Relaxed structures from a DFT study of B on Si's site at the Si core of the basal 90° Shockley partial in SiC (P63mc)

They can include metastable forms and reference structures, such as a clean host or a free molecule. Learned potentials proposed many of the starting structures, and made any amorphous part.

The defect in the dipole's cell (BC448Si447, charge +1), relaxed in r2SCAN:
896
Lattice="19.5527 -20.1928 -1.5565 17.7566 20.1928 1.5522 0 0 12.3107" pbc="T T T"
Si 8.974 -2.387 -0.185
C 8.889 -5.506 -0.064
C 17.574 -17.964 -0.019
Si 19.369 -17.341 -0.012
C 19.453 -15.448 -0.013
Si 15.94 -14.792 -0.015
Si 21.243 -14.823 -0.013
C 15.969 -12.904 -0.014
C 21.283 -12.92 -0.013
Si 14.206 -12.272 -0.014
Si 19.512 -12.286 -0.013
Si 24.853 -12.31 -0.019
C 14.204 -10.401 -0.014
C 19.521 -10.394 -0.011
C 24.865 -10.397 -0.013
Si 12.429 -9.79 -0.016
Si 17.743 -9.763 -0.011
Si 23.083 -9.755 -0.011
Si 28.432 -9.762 -0.015
C 12.411 -7.918 -0.02
C 17.722 -7.871 -0.009
C 23.076 -7.843 -0.007
C 28.441 -7.831 -0.008
Si 8.882 -7.354 -0.036
Si 14.171 -7.282 -0.012
Si 19.49 -7.239 -0.007
Si 24.857 -7.2 -0.006
Si 30.232 -7.206 -0.016
C 14.13 -5.406 -0.008
C 19.438 -5.349 -0.003
C 24.83 -5.286 0.003
C 30.255 -5.282 -0.02
Si 10.644 -4.888 -0.019
Si 5.408 -4.814 -0.022
Si 15.875 -4.748 -0.004
Si 21.202 -4.705 -0.003
Si 32.078 -4.688 -0.014
Si 26.618 -4.631 0.027
C 10.653 -3.057 -0.008
C 5.489 -2.927 -0.019
C 15.775 -2.857 0.005
C 21.089 -2.809 -0.002
C 32.152 -2.778 -0.02
Si 13.989 -2.254 0.006
Si 3.789 -2.239 0.009
Si 19.268 -2.199 0.001
Si 30.365 -2.11 -0.033
C 13.788 -0.366 0.03
C 19.066 -0.313 0.005
C 36.004 -0.303 -0.01
Si 22.548 0.374 0.029
C 26.569 -2.698 0.079
Si 24.68 -2.092 0.06
C 4.052 -0.346 0.069
C 24.429 -0.177 0.146
Si 5.932 0.243 0.122
Si 11.992 0.228 0.072
Si 27.422 0.559 0.14
Si 9.406 0.204 1.202
C 8.071 -3.029 1.362
C 8.968 2.095 1.413
C 20.228 -17.98 1.53
C 22.118 -15.466 1.528
C 16.802 -15.432 1.523
Si 23.919 -14.851 1.521
Si 18.584 -14.807 1.524
C 13.324 -12.883 1.524
C 18.622 -12.911 1.525
C 23.953 -12.938 1.521
Si 16.857 -12.279 1.525
Si 22.178 -12.295 1.525
C 11.547 -10.415 1.522
C 16.86 -10.397 1.526
C 22.191 -10.393 1.528
C 27.539 -10.408 1.523
Si 9.772 -9.81 1.521
Si 15.085 -9.775 1.525
Si 20.409 -9.76 1.529
Si 25.76 -9.755 1.526
C 9.764 -7.946 1.51
C 15.063 -7.893 1.525
C 20.392 -7.86 1.532
C 25.761 -7.831 1.532
Si 11.529 -7.325 1.525
Si 16.825 -7.255 1.53
Si 22.167 -7.225 1.533
Si 27.547 -7.191 1.535
C 6.256 -5.458 1.515
C 11.509 -5.465 1.529
C 16.773 -5.37 1.534
C 22.12 -5.328 1.536
C 27.553 -5.267 1.547
Si 8.029 -4.878 1.456
Si 13.242 -4.787 1.531
Si 18.527 -4.725 1.536
Si 23.892 -4.676 1.539
Si 29.374 -4.652 1.532
C 2.886 -2.872 1.54
C 13.169 -2.896 1.544
C 18.415 -2.832 1.54
C 23.777 -2.78 1.542
C 29.429 -2.739 1.529
Si 6.372 -2.359 1.525
Si 11.396 -2.311 1.527
Si 16.611 -2.216 1.546
Si 21.939 -2.178 1.541
Si 33.111 -2.173 1.522
C 1.341 -0.317 1.548
C 21.703 -0.294 1.54
C 33.348 -0.279 1.493
Si 19.897 0.329 1.545
Si 35.157 0.338 1.519
Si 29.906 0.426 1.504
C 3.351 2.194 1.549
C 19.731 2.22 1.547
C 30.07 2.302 1.545
Si 5.181 2.796 1.543
Si 10.753 2.757 1.516
Si 16.155 2.822 1.549
Si 21.469 2.871 1.549
Si 31.86 2.902 1.536
C 5.248 4.697 1.535
C 10.688 4.66 1.531
C 16.069 4.712 1.544
C 21.397 4.749 1.547
C 31.917 4.782 1.537
Si 7.056 5.307 1.508
Si 12.47 5.315 1.54
Si 17.838 5.356 1.545
Si 28.414 5.44 1.543
C 7.077 7.23 1.527
C 12.444 7.227 1.541
C 17.798 7.25 1.544
C 23.12 7.272 1.545
C 28.418 7.306 1.538
Si 10.654 7.853 1.538
Si 16.012 7.87 1.543
Si 21.342 7.884 1.544
Si 26.648 7.911 1.544
C 10.657 9.773 1.542
C 16.007 9.765 1.544
C 21.33 9.761 1.542
C 26.643 9.77 1.536
Si 14.229 10.402 1.543
Si 19.558 10.395 1.543
Si 24.867 10.38 1.538
C 24.866 12.247 1.534
C 14.25 12.31 1.546
C 19.572 12.285 1.543
Si 16.04 12.929 1.545
Si 21.347 12.897 1.541
C 16.093 14.825 1.547
C 21.388 14.779 1.542
Si 17.891 15.449 1.548
Si 16.253 17.995 1.549
Si 27.621 -2.11 1.587
C 11.157 -0.421 1.594
C 16.397 -0.331 1.562
Si 3.151 0.302 1.566
Si 14.573 0.285 1.585
B 24.734 0.581 1.554
C 14.385 2.178 1.552
C 24.919 2.186 1.559
Si 26.643 2.911 1.608
C 26.651 4.784 1.559
Si 23.148 5.393 1.55
C 18.001 17.346 1.553
C 27.979 -0.212 1.672
C 6.745 -0.524 1.758
C 8.277 -0.528 2.471
Si 8.808 -2.358 2.905
C 24.412 -0.184 2.936
Si 8.882 -7.341 3.044
C 8.878 -5.481 3.019
Si 10.618 -4.832 3.049
Si 24.673 -2.089 3.032
C 30.773 -0.247 2.987
Si 32.543 0.364 3.035
Si 7.942 2.719 2.972
C 7.954 4.642 3.026
C 17.568 -17.964 3.059
Si 19.364 -17.34 3.065
C 19.45 -15.448 3.064
Si 15.948 -14.781 3.063
Si 21.24 -14.822 3.064
C 15.975 -12.897 3.064
C 21.281 -12.919 3.064
Si 14.208 -12.275 3.065
Si 19.511 -12.286 3.065
Si 24.855 -12.312 3.058
C 14.206 -10.404 3.064
C 19.52 -10.394 3.067
C 24.866 -10.398 3.065
Si 12.431 -9.795 3.061
Si 17.742 -9.765 3.066
Si 23.084 -9.756 3.067
Si 28.432 -9.761 3.065
C 12.418 -7.928 3.058
C 17.72 -7.873 3.069
C 23.076 -7.843 3.071
C 28.44 -7.83 3.074
Si 14.173 -7.283 3.063
Si 19.489 -7.24 3.071
Si 24.857 -7.2 3.071
Si 30.232 -7.206 3.074
C 14.134 -5.406 3.065
C 19.436 -5.35 3.075
C 24.83 -5.287 3.073
C 30.257 -5.283 3.08
Si 5.409 -4.819 3.064
Si 15.874 -4.746 3.073
Si 21.199 -4.707 3.075
Si 32.083 -4.696 3.071
Si 26.615 -4.622 3.075
C 5.495 -2.942 3.072
C 10.575 -2.937 3.057
C 15.773 -2.852 3.082
C 21.082 -2.813 3.078
C 32.169 -2.797 3.072
C 26.561 -2.684 3.071
Si 3.784 -2.249 3.079
Si 13.981 -2.248 3.088
Si 19.264 -2.199 3.081
Si 30.397 -2.118 3.063
C 3.971 -0.35 3.108
C 13.703 -0.366 3.143
C 19.053 -0.314 3.079
C 35.994 -0.302 3.069
Si 5.766 0.24 3.145
Si 0.501 0.321 3.09
Si 17.25 0.312 3.09
Si 22.534 0.367 3.064
C 6.067 2.131 3.067
C 11.664 2.12 3.087
C 17.073 2.204 3.085
C 22.353 2.248 3.088
C 32.7 2.255 3.067
C 27.529 2.375 3.149
Si 2.486 2.831 3.091
Si 13.454 2.782 3.092
Si 18.826 2.844 3.083
Si 24.084 2.894 3.101
Si 34.482 2.872 3.07
Si 29.273 3.007 3.091
C 13.378 4.681 3.082
C 18.742 4.73 3.083
C 24.038 4.77 3.088
C 29.297 4.85 3.077
Si 9.759 5.278 3.066
Si 15.157 5.335 3.084
Si 20.499 5.374 3.084
Si 25.782 5.425 3.097
Si 31.069 5.44 3.076
C 9.758 7.208 3.075
C 15.122 7.239 3.083
C 20.463 7.261 3.082
C 25.772 7.294 3.082
Si 7.978 7.862 3.07
Si 13.333 7.86 3.082
Si 18.683 7.878 3.082
Si 23.995 7.896 3.081
Si 29.307 7.915 3.077
C 13.331 9.768 3.083
C 18.672 9.764 3.082
C 23.985 9.763 3.078
Si 11.552 10.419 3.081
Si 16.898 10.399 3.082
Si 22.212 10.387 3.08
C 11.567 12.345 3.084
C 16.918 12.298 3.083
C 22.217 12.267 3.079
Si 18.699 12.917 3.083
Si 23.99 12.867 3.072
Si 13.365 12.951 3.083
C 18.752 14.807 3.085
C 13.408 14.855 3.083
Si 20.538 15.426 3.083
Si 15.22 15.467 3.085
C 15.321 17.368 3.085
Si 18.909 17.979 3.092
Si 11.822 0.22 3.189
Si 27.84 0.575 3.441
Si 8.34 0.213 4.293
C 8.057 -3.008 4.496
Si 29.948 0.536 4.462
C 8.796 2.081 4.503
C 20.226 -17.978 4.603
Si 22.036 -17.359 4.608
C 22.117 -15.464 4.602
C 16.802 -15.434 4.601
Si 18.583 -14.808 4.604
Si 23.919 -14.849 4.596
C 13.322 -12.889 4.603
C 18.622 -12.912 4.604
C 23.952 -12.937 4.597
Si 16.857 -12.279 4.604
Si 22.178 -12.294 4.602
C 11.549 -10.41 4.6
C 16.859 -10.396 4.606
C 22.191 -10.392 4.605
C 27.538 -10.409 4.6
Si 9.772 -9.809 4.595
Si 15.084 -9.772 4.603
Si 20.409 -9.759 4.606
Si 25.76 -9.754 4.604
C 9.765 -7.947 4.582
C 15.062 -7.89 4.604
C 20.394 -7.857 4.609
C 25.759 -7.828 4.61
Si 11.528 -7.323 4.588
Si 16.824 -7.254 4.607
Si 22.17 -7.219 4.61
Si 27.542 -7.18 4.613
C 6.257 -5.464 4.596
C 11.508 -5.459 4.582
C 16.773 -5.369 4.612
C 22.128 -5.318 4.613
C 27.531 -5.242 4.624
Si 8.02 -4.869 4.555
Si 13.248 -4.798 4.605
Si 18.527 -4.725 4.614
Si 23.904 -4.659 4.607
Si 29.334 -4.608 4.607
C 2.888 -2.866 4.619
C 13.184 -2.918 4.616
C 18.415 -2.831 4.62
C 23.813 -2.747 4.597
C 29.329 -2.63 4.6
Si 11.416 -2.365 4.628
Si 6.376 -2.3 4.608
Si 16.613 -2.216 4.622
Si 21.95 -2.17 4.611
Si 33.121 -2.176 4.603
C 1.355 -0.317 4.637
C 16.411 -0.33 4.629
C 21.693 -0.291 4.594
C 33.341 -0.281 4.59
Si 14.598 0.287 4.644
Si 19.89 0.33 4.611
Si 35.15 0.338 4.607
Si 25.096 0.399 4.58
C 3.365 2.188 4.633
C 14.4 2.18 4.626
C 19.721 2.221 4.622
C 24.96 2.288 4.642
C 30.134 2.384 4.611
Si 10.684 2.684 4.6
Si 5.201 2.782 4.627
Si 16.163 2.825 4.624
Si 21.46 2.868 4.623
Si 31.887 2.937 4.611
C 10.655 4.619 4.611
C 5.255 4.687 4.615
C 16.074 4.714 4.622
C 21.394 4.75 4.622
C 26.663 4.831 4.643
C 31.936 4.807 4.612
Si 7.063 5.294 4.588
Si 12.453 5.295 4.618
Si 17.84 5.357 4.622
Si 23.143 5.404 4.621
Si 28.425 5.45 4.627
C 7.08 7.222 4.604
C 12.436 7.216 4.619
C 17.8 7.251 4.621
C 23.118 7.279 4.618
C 28.426 7.314 4.62
Si 10.652 7.854 4.615
Si 16.014 7.87 4.621
Si 21.341 7.887 4.62
Si 26.651 7.91 4.62
C 10.657 9.774 4.618
C 16.007 9.766 4.621
C 21.329 9.763 4.619
C 26.642 9.769 4.612
Si 14.229 10.404 4.62
Si 19.557 10.395 4.62
Si 24.868 10.382 4.615
C 14.25 12.313 4.621
C 19.571 12.285 4.621
C 24.867 12.251 4.61
Si 16.04 12.93 4.622
Si 21.346 12.896 4.619
C 16.093 14.826 4.623
C 21.388 14.777 4.62
Si 17.89 15.451 4.624
C 17.999 17.35 4.63
Si 16.249 17.995 4.626
Si 27.373 -2.068 4.665
C 6.593 -0.404 4.687
Si 3.178 0.297 4.665
Si 26.666 2.977 4.675
C 11.028 -0.535 4.838
C 26.869 -0.236 4.782
C 9.484 -0.555 5.513
Si 8.974 -2.387 5.97
C 17.576 -17.964 6.136
Si 19.369 -17.341 6.142
C 19.453 -15.448 6.142
Si 15.94 -14.792 6.14
Si 21.243 -14.823 6.143
C 15.97 -12.903 6.142
C 21.283 -12.92 6.142
Si 14.207 -12.272 6.14
Si 19.512 -12.286 6.142
Si 24.852 -12.309 6.136
C 14.204 -10.4 6.141
C 19.521 -10.393 6.144
C 24.865 -10.396 6.142
Si 12.429 -9.788 6.139
Si 17.743 -9.763 6.144
Si 23.083 -9.754 6.144
Si 28.432 -9.762 6.139
C 12.412 -7.916 6.135
C 17.721 -7.871 6.146
C 23.076 -7.841 6.149
C 28.44 -7.831 6.146
Si 8.882 -7.354 6.119
Si 14.171 -7.281 6.143
Si 19.49 -7.238 6.148
Si 24.856 -7.195 6.149
Si 30.233 -7.208 6.137
C 8.889 -5.506 6.092
C 14.131 -5.405 6.148
C 30.258 -5.288 6.132
Si 10.644 -4.888 6.136
Si 5.408 -4.814 6.133
Si 32.079 -4.691 6.141
C 10.653 -3.057 6.147
C 5.489 -2.927 6.136
C 32.158 -2.784 6.134
Si 30.372 -2.112 6.119
C 24.233 -0.255 6.107
C 36.001 -0.303 6.141
C 30.635 -0.219 6.062
Si 22.489 0.354 6.143
Si 32.492 0.373 6.113
C 11.691 2.121 6.144
C 32.695 2.257 6.146
Si 7.953 2.722 6.091
C 7.958 4.645 6.126
Si 9.759 5.282 6.145
Si 7.977 7.862 6.147
C 19.439 -5.348 6.152
C 24.827 -5.278 6.155
Si 15.876 -4.747 6.152
Si 21.203 -4.703 6.153
Si 26.616 -4.619 6.185
C 15.778 -2.856 6.162
C 21.091 -2.806 6.155
C 26.562 -2.681 6.241
Si 13.991 -2.254 6.162
Si 3.788 -2.239 6.164
Si 19.269 -2.196 6.158
Si 24.641 -2.11 6.171
C 13.79 -0.366 6.187
C 4.052 -0.346 6.224
C 19.063 -0.311 6.164
Si 11.994 0.228 6.229
Si 0.495 0.323 6.162
Si 17.245 0.312 6.173
C 6.098 2.14 6.183
C 17.071 2.204 6.167
C 22.346 2.247 6.158
C 27.515 2.352 6.218
Si 13.467 2.794 6.156
Si 18.826 2.842 6.164
Si 24.062 2.936 6.158
Si 29.268 2.949 6.167
Si 34.48 2.869 6.152
C 13.383 4.688 6.157
C 18.743 4.729 6.162
C 24.029 4.801 6.158
C 29.293 4.819 6.162
Si 15.161 5.338 6.159
Si 20.501 5.373 6.163
Si 25.781 5.445 6.174
Si 31.064 5.428 6.154
C 9.759 7.211 6.152
C 15.124 7.24 6.159
C 20.465 7.261 6.161
C 25.77 7.308 6.162
Si 13.334 7.859 6.156
Si 18.683 7.878 6.161
Si 23.993 7.9 6.159
Si 29.311 7.923 6.155
C 13.333 9.766 6.158
C 18.672 9.764 6.16
C 23.983 9.766 6.155
Si 11.555 10.414 6.158
Si 16.898 10.399 6.16
Si 22.21 10.389 6.157
C 11.572 12.334 6.161
C 16.917 12.298 6.161
C 22.216 12.268 6.157
Si 13.368 12.948 6.162
Si 18.699 12.918 6.16
Si 23.99 12.864 6.151
C 13.414 14.85 6.164
C 18.752 14.809 6.162
Si 20.538 15.429 6.162
Si 15.222 15.466 6.163
C 15.327 17.366 6.164
Si 18.911 17.979 6.172
Si 5.931 0.243 6.277
Si 27.159 0.539 6.511
Si 9.407 0.204 7.357
C 8.071 -3.029 7.518
Si 8.029 -4.878 7.612
C 33.352 -0.28 7.646
Si 25.08 0.539 7.569
C 8.968 2.095 7.568
C 20.228 -17.98 7.685
C 22.118 -15.465 7.683
C 16.805 -15.431 7.678
Si 23.919 -14.851 7.676
Si 18.585 -14.806 7.68
C 13.326 -12.88 7.679
C 18.623 -12.91 7.681
C 23.953 -12.938 7.677
Si 16.857 -12.278 7.68
Si 22.178 -12.294 7.681
C 11.549 -10.41 7.679
C 16.86 -10.396 7.681
C 22.191 -10.392 7.683
C 27.539 -10.407 7.678
Si 9.772 -9.807 7.677
Si 15.085 -9.774 7.681
Si 20.409 -9.759 7.684
Si 25.759 -9.753 7.681
C 9.764 -7.944 7.665
C 15.064 -7.892 7.681
C 20.392 -7.859 7.687
C 25.76 -7.827 7.687
Si 11.529 -7.325 7.68
Si 16.825 -7.254 7.685
Si 22.167 -7.222 7.688
Si 27.548 -7.19 7.689
C 6.256 -5.458 7.67
C 11.509 -5.465 7.685
C 16.775 -5.369 7.69
C 22.121 -5.325 7.693
C 27.556 -5.268 7.699
Si 13.242 -4.787 7.686
Si 18.529 -4.724 7.693
Si 23.892 -4.67 7.695
Si 29.383 -4.66 7.685
C 2.886 -2.871 7.695
C 13.169 -2.896 7.699
C 18.42 -2.829 7.7
C 23.781 -2.772 7.703
C 29.452 -2.76 7.682
Si 6.372 -2.359 7.681
Si 11.396 -2.311 7.683
Si 16.614 -2.216 7.703
Si 21.943 -2.171 7.7
Si 33.114 -2.175 7.676
C 11.157 -0.422 7.749
C 1.339 -0.317 7.702
C 16.404 -0.33 7.723
C 21.704 -0.289 7.704
Si 3.15 0.302 7.72
Si 14.576 0.285 7.744
Si 19.902 0.331 7.707
Si 35.158 0.338 7.673
Si 29.93 0.396 7.66
C 3.351 2.194 7.704
C 14.386 2.178 7.709
C 19.729 2.221 7.704
C 30.084 2.288 7.702
C 24.913 2.388 7.708
Si 5.181 2.796 7.698
Si 10.754 2.757 7.671
Si 16.157 2.821 7.706
Si 21.469 2.867 7.701
Si 31.861 2.897 7.69
Si 26.66 2.998 7.741
C 5.247 4.698 7.69
C 10.688 4.66 7.687
C 16.07 4.712 7.701
C 21.398 4.749 7.703
C 26.666 4.849 7.72
C 31.921 4.781 7.692
Si 7.056 5.308 7.664
Si 12.47 5.315 7.696
Si 17.839 5.355 7.701
Si 23.145 5.406 7.705
Si 28.426 5.463 7.694
C 7.077 7.23 7.682
C 12.444 7.227 7.696
C 17.8 7.25 7.7
C 23.119 7.282 7.701
C 28.426 7.324 7.693
Si 10.654 7.854 7.693
Si 16.013 7.87 7.699
Si 21.341 7.887 7.699
Si 26.651 7.918 7.698
C 10.657 9.773 7.696
C 16.007 9.765 7.699
C 21.329 9.764 7.697
C 26.643 9.776 7.691
Si 14.229 10.402 7.698
Si 19.557 10.396 7.698
Si 24.866 10.381 7.693
C 24.865 12.248 7.689
C 14.25 12.31 7.7
C 19.571 12.286 7.699
Si 16.04 12.929 7.7
Si 21.347 12.898 7.696
C 16.093 14.825 7.702
C 21.388 14.779 7.697
Si 17.89 15.449 7.702
C 18 17.347 7.708
Si 16.252 17.994 7.703
Si 27.661 -2.101 7.75
C 6.744 -0.524 7.913
C 28.161 -0.243 7.867
C 8.277 -0.528 8.626
Si 8.808 -2.358 9.061
Si 7.942 2.719 9.127
C 17.571 -17.963 9.216
Si 19.366 -17.34 9.221
C 19.451 -15.447 9.22
Si 15.952 -14.777 9.218
Si 21.241 -14.821 9.22
C 15.976 -12.895 9.22
C 21.281 -12.919 9.219
Si 14.209 -12.273 9.22
Si 19.511 -12.285 9.221
Si 24.855 -12.311 9.213
C 14.206 -10.403 9.22
C 19.52 -10.393 9.223
C 24.866 -10.397 9.22
Si 12.431 -9.795 9.218
Si 17.742 -9.764 9.222
Si 23.084 -9.755 9.222
Si 28.432 -9.762 9.219
C 12.418 -7.927 9.214
C 17.721 -7.871 9.224
C 23.076 -7.841 9.226
C 28.441 -7.831 9.228
Si 8.882 -7.341 9.2
Si 14.173 -7.283 9.219
Si 19.491 -7.239 9.226
Si 24.857 -7.197 9.228
Si 30.234 -7.209 9.229
C 8.878 -5.481 9.175
C 14.134 -5.406 9.221
C 19.439 -5.348 9.231
C 24.83 -5.28 9.232
C 30.261 -5.289 9.237
Si 5.409 -4.819 9.219
Si 10.618 -4.832 9.205
Si 15.875 -4.746 9.229
Si 21.203 -4.703 9.234
Si 32.087 -4.698 9.227
Si 26.62 -4.627 9.227
C 5.494 -2.941 9.227
C 10.575 -2.937 9.212
C 15.773 -2.853 9.238
C 21.093 -2.807 9.243
C 32.178 -2.801 9.229
C 26.574 -2.692 9.225
Si 3.784 -2.249 9.234
Si 13.981 -2.248 9.243
Si 19.272 -2.198 9.241
Si 24.688 -2.114 9.214
Si 30.411 -2.117 9.217
C 19.073 -0.313 9.249
C 35.994 -0.301 9.226
C 24.425 -0.228 9.195
C 30.813 -0.248 9.158
Si 0.501 0.322 9.245
Si 22.571 0.365 9.22
Si 32.563 0.364 9.199
C 6.067 2.131 9.222
C 11.664 2.12 9.243
C 17.077 2.204 9.243
C 22.36 2.248 9.244
C 32.709 2.257 9.223
Si 2.486 2.831 9.246
Si 13.455 2.782 9.247
Si 18.83 2.843 9.241
Si 34.487 2.873 9.226
Si 29.282 3.008 9.231
C 7.954 4.642 9.181
C 13.378 4.681 9.237
C 18.745 4.729 9.24
C 29.301 4.854 9.229
Si 9.759 5.279 9.221
Si 15.158 5.335 9.239
Si 20.502 5.374 9.241
Si 31.073 5.442 9.23
C 9.758 7.209 9.231
C 15.123 7.239 9.238
C 20.465 7.261 9.239
C 25.77 7.311 9.241
Si 7.977 7.863 9.225
Si 13.333 7.86 9.237
Si 18.684 7.878 9.238
Si 23.993 7.901 9.241
Si 29.311 7.923 9.232
C 13.332 9.768 9.238
C 18.672 9.764 9.237
C 23.982 9.766 9.235
Si 11.553 10.418 9.236
Si 16.898 10.399 9.238
Si 22.21 10.389 9.236
C 11.567 12.344 9.239
C 16.918 12.298 9.239
C 22.216 12.269 9.235
Si 18.699 12.917 9.238
Si 23.99 12.867 9.228
Si 13.366 12.95 9.238
C 18.751 14.808 9.24
C 13.409 14.852 9.238
Si 20.538 15.427 9.239
Si 15.221 15.466 9.24
C 15.324 17.366 9.24
Si 18.908 17.979 9.247
C 3.97 -0.35 9.263
C 13.703 -0.366 9.298
Si 5.765 0.24 9.3
Si 11.822 0.22 9.344
Si 17.259 0.312 9.253
C 27.53 2.379 9.283
Si 24.07 2.936 9.252
C 24.033 4.802 9.255
Si 25.781 5.451 9.252
Si 27.876 0.571 9.544
Si 8.339 0.213 10.448
Si 29.978 0.553 10.61
C 9.765 -7.948 10.738
Si 11.528 -7.323 10.744
C 11.507 -5.459 10.738
Si 8.02 -4.869 10.711
C 8.057 -3.008 10.651
C 8.796 2.081 10.658
Si 7.063 5.294 10.743
C 20.227 -17.978 10.759
Si 22.036 -17.359 10.764
C 22.117 -15.464 10.758
C 16.802 -15.433 10.757
Si 18.584 -14.807 10.76
Si 23.919 -14.849 10.752
C 13.321 -12.888 10.759
C 18.622 -12.911 10.76
C 23.953 -12.937 10.752
Si 16.857 -12.278 10.76
Si 22.178 -12.294 10.757
C 11.548 -10.414 10.758
C 16.86 -10.396 10.761
C 22.191 -10.392 10.76
C 27.538 -10.409 10.755
Si 9.772 -9.81 10.752
Si 15.085 -9.772 10.759
Si 20.41 -9.758 10.761
Si 25.76 -9.754 10.759
C 15.063 -7.89 10.759
C 20.396 -7.855 10.764
C 25.76 -7.829 10.765
Si 16.824 -7.255 10.763
Si 22.173 -7.218 10.766
Si 27.543 -7.184 10.767
C 6.257 -5.464 10.752
C 16.773 -5.37 10.767
C 22.133 -5.315 10.771
C 27.534 -5.247 10.777
Si 13.248 -4.798 10.76
Si 18.527 -4.725 10.77
Si 23.91 -4.654 10.778
Si 29.338 -4.614 10.761
C 2.888 -2.866 10.775
C 13.183 -2.918 10.771
C 18.415 -2.833 10.775
C 23.833 -2.733 10.789
C 29.334 -2.632 10.753
Si 11.415 -2.365 10.782
Si 6.376 -2.3 10.763
Si 16.613 -2.217 10.777
Si 21.968 -2.171 10.778
Si 33.123 -2.174 10.759
Si 27.39 -2.101 10.811
C 6.593 -0.403 10.842
C 1.355 -0.317 10.793
C 16.412 -0.331 10.785
C 21.763 -0.287 10.779
C 33.351 -0.28 10.756
Si 3.178 0.298 10.82
Si 14.599 0.287 10.799
Si 19.92 0.332 10.782
Si 35.156 0.339 10.768
Si 25.129 0.418 10.804
C 3.365 2.188 10.788
C 14.401 2.18 10.781
C 19.731 2.22 10.782
C 24.967 2.296 10.782
C 30.143 2.399 10.762
Si 10.684 2.684 10.755
Si 5.201 2.782 10.782
Si 16.164 2.825 10.78
Si 21.47 2.866 10.781
Si 31.898 2.944 10.762
Si 26.667 2.992 10.791
C 10.655 4.62 10.766
C 5.255 4.688 10.77
C 16.074 4.714 10.777
C 21.398 4.748 10.781
C 26.666 4.837 10.793
C 31.94 4.813 10.768
Si 12.453 5.295 10.773
Si 17.841 5.357 10.778
Si 23.145 5.404 10.789
Si 28.427 5.456 10.773
C 7.08 7.223 10.76
C 12.436 7.216 10.774
C 17.8 7.251 10.777
C 23.119 7.279 10.782
C 28.426 7.317 10.772
Si 10.652 7.854 10.77
Si 16.014 7.87 10.776
Si 21.341 7.887 10.778
Si 26.65 7.913 10.778
C 10.657 9.774 10.774
C 16.007 9.766 10.776
C 21.329 9.763 10.775
C 26.642 9.771 10.77
Si 14.229 10.404 10.776
Si 19.557 10.395 10.776
Si 24.867 10.383 10.771
C 14.249 12.313 10.777
C 19.571 12.285 10.776
C 24.866 12.252 10.766
Si 16.04 12.93 10.777
Si 21.346 12.897 10.775
C 16.093 14.826 10.779
C 21.387 14.777 10.776
Si 17.89 15.451 10.78
C 17.999 17.35 10.785
Si 16.25 17.995 10.781
C 26.899 -0.252 10.894
C 11.026 -0.535 10.993
C 9.483 -0.555 11.668
C 30.618 -0.21 12.229
Si 7.953 2.722 12.246
Si 0.497 0.323 12.32
Si 17.246 0.312 12.326
Si 32.496 0.378 12.273
C 6.098 2.14 12.338
C 11.69 2.121 12.298
C 17.073 2.204 12.322
C 22.359 2.25 12.321
C 27.519 2.35 12.342
C 32.693 2.26 12.303
Si 13.466 2.794 12.31
Si 18.828 2.842 12.32
Si 24.09 2.899 12.325
Si 34.482 2.871 12.308
Si 29.289 2.974 12.312
C 7.957 4.645 12.281
C 13.383 4.688 12.312
C 18.743 4.728 12.317
C 24.039 4.772 12.326
C 29.29 4.826 12.313
Si 9.759 5.282 12.3
Si 15.16 5.338 12.314
Si 20.5 5.373 12.318
Si 25.782 5.429 12.332
Si 31.067 5.432 12.309
C 9.759 7.211 12.308
C 15.124 7.24 12.314
C 20.464 7.26 12.316
C 25.771 7.296 12.32
Si 7.978 7.862 12.302
Si 13.334 7.859 12.312
Si 18.683 7.878 12.316
Si 23.995 7.898 12.318
Si 29.307 7.918 12.312
C 13.333 9.766 12.313
C 18.672 9.764 12.315
C 23.984 9.764 12.311
Si 11.555 10.414 12.314
Si 16.898 10.399 12.315
Si 22.211 10.387 12.313
C 11.572 12.334 12.318
C 16.917 12.298 12.316
C 22.217 12.267 12.312
Si 13.368 12.948 12.318
Si 18.699 12.918 12.316
Si 23.991 12.864 12.307
C 18.752 14.808 12.318
C 13.414 14.85 12.321
Si 20.538 15.429 12.317
Si 15.223 15.466 12.319
C 15.328 17.366 12.322
Si 18.911 17.98 12.328
